Relaxed structures: P21 HfZrO4(10-2) [ferroelectric hafnia (210)] on P63mc GaN(11-20)

1 cell of HfZrO4(10-2) on 2 of GaN(11-20), with [010] along [0001]; the film is strained by +2.4% and −3.0% in the plane and +0.8% along its normal. The learned potential PET-MAD placed the film on the substrate, for up to three pairs of terminations. DFT then relaxed up to 6 Å on each side of the interface, with the rest of the substrate held and the rest of the film rigid, and the same atoms of each slab alone.

The strained slab of P21 HfZrO4(10-2) [ferroelectric hafnia (210)] alone (16 Hf, 64 O and 16 Zr atoms), relaxed in r2SCAN+rVV10:
96
Lattice="5.1828 0 0 0 11.0241 0 0 0 32" pbc="T T F"
O 0.009 4.385 6.82
O 0.228 9.986 6.907
Zr 1.093 5.86 7.504
Hf 4.257 0.293 7.723
O 5.016 7.403 7.68
O 0.309 1.843 7.831
O 2.371 7.576 7.834
O 2.927 1.951 7.929
O 2.861 5.138 8.248
Zr 4.167 3.518 8.316
Hf 1.07 8.995 8.424
O 2.721 10.332 8.62
Hf 3.694 6.888 9.242
O 0.242 5.49 9.322
O 0.132 10.797 9.41
Zr 1.499 1.543 9.501
O 0.082 3.076 10.021
O 5.04 8.315 10.099
O 2.643 3.223 10.21
O 2.432 8.412 10.284
O 3.139 0.837 10.64
Zr 3.749 9.959 10.681
O 3.009 5.842 10.907
Hf 1.29 4.636 10.956
O 0.561 1.331 11.675
Hf 3.914 2.437 11.708
O 0.47 6.305 11.982
Zr 1.225 8.148 11.987
O 5.114 9.796 12.296
O 5.128 3.957 12.485
O 2.536 9.911 12.485
O 2.525 4.048 12.645
O 3.102 7.552 12.944
Zr 3.834 5.683 12.97
Hf 1.237 0.346 13.267
O 3.094 1.444 13.265
Hf 3.827 9.186 14.049
O 0.5 8.086 14.052
Zr 1.242 3.846 14.347
O 0.512 1.979 14.374
O 5.117 5.481 14.671
O 2.536 5.574 14.83
O 5.128 10.644 14.83
O 2.525 10.735 14.99
Zr 3.834 1.346 15.315
O 3.102 3.215 15.289
Hf 1.237 7.033 15.612
O 3.094 8.132 15.61
O 0.5 3.749 16.397
Hf 3.827 4.849 16.394
O 0.512 8.666 16.719
Zr 1.242 10.533 16.692
O 5.117 1.145 17.016
O 2.536 1.237 17.175
O 5.128 6.307 17.175
O 2.525 6.398 17.335
O 3.102 9.902 17.634
Zr 3.834 8.033 17.66
Hf 1.237 2.696 17.957
O 3.094 3.795 17.955
Hf 3.827 0.512 18.739
O 0.5 10.436 18.742
Zr 1.242 6.196 19.037
O 0.512 4.329 19.064
O 5.117 7.831 19.361
O 5.128 1.97 19.52
O 2.536 7.924 19.52
O 2.525 2.061 19.68
Zr 3.816 3.727 20.013
O 3.061 5.572 20.024
Hf 1.325 9.443 20.293
O 3.143 10.543 20.337
Hf 3.883 7.244 21.043
O 0.418 6.036 21.103
Zr 1.162 1.91 21.31
O 0.53 0.019 21.361
O 5.035 3.456 21.713
O 0.05 8.66 21.797
O 2.461 3.552 21.894
O 2.671 8.794 21.996
Zr 4.087 10.33 22.505
O 2.721 1.074 22.597
O 2.844 6.376 22.672
Hf 1.111 4.984 22.755
O 0.124 1.538 23.396
Hf 3.668 2.879 23.577
Zr 1.572 8.369 23.699
O 0.287 6.736 23.763
O 0.337 9.926 24.094
O 4.969 4.302 24.166
O 2.898 10.037 24.181
Hf 1.663 0.565 24.284
O 2.435 4.465 24.318
Zr 3.689 6.018 24.48
O 2.827 1.891 25.104
O 2.631 7.496 25.19
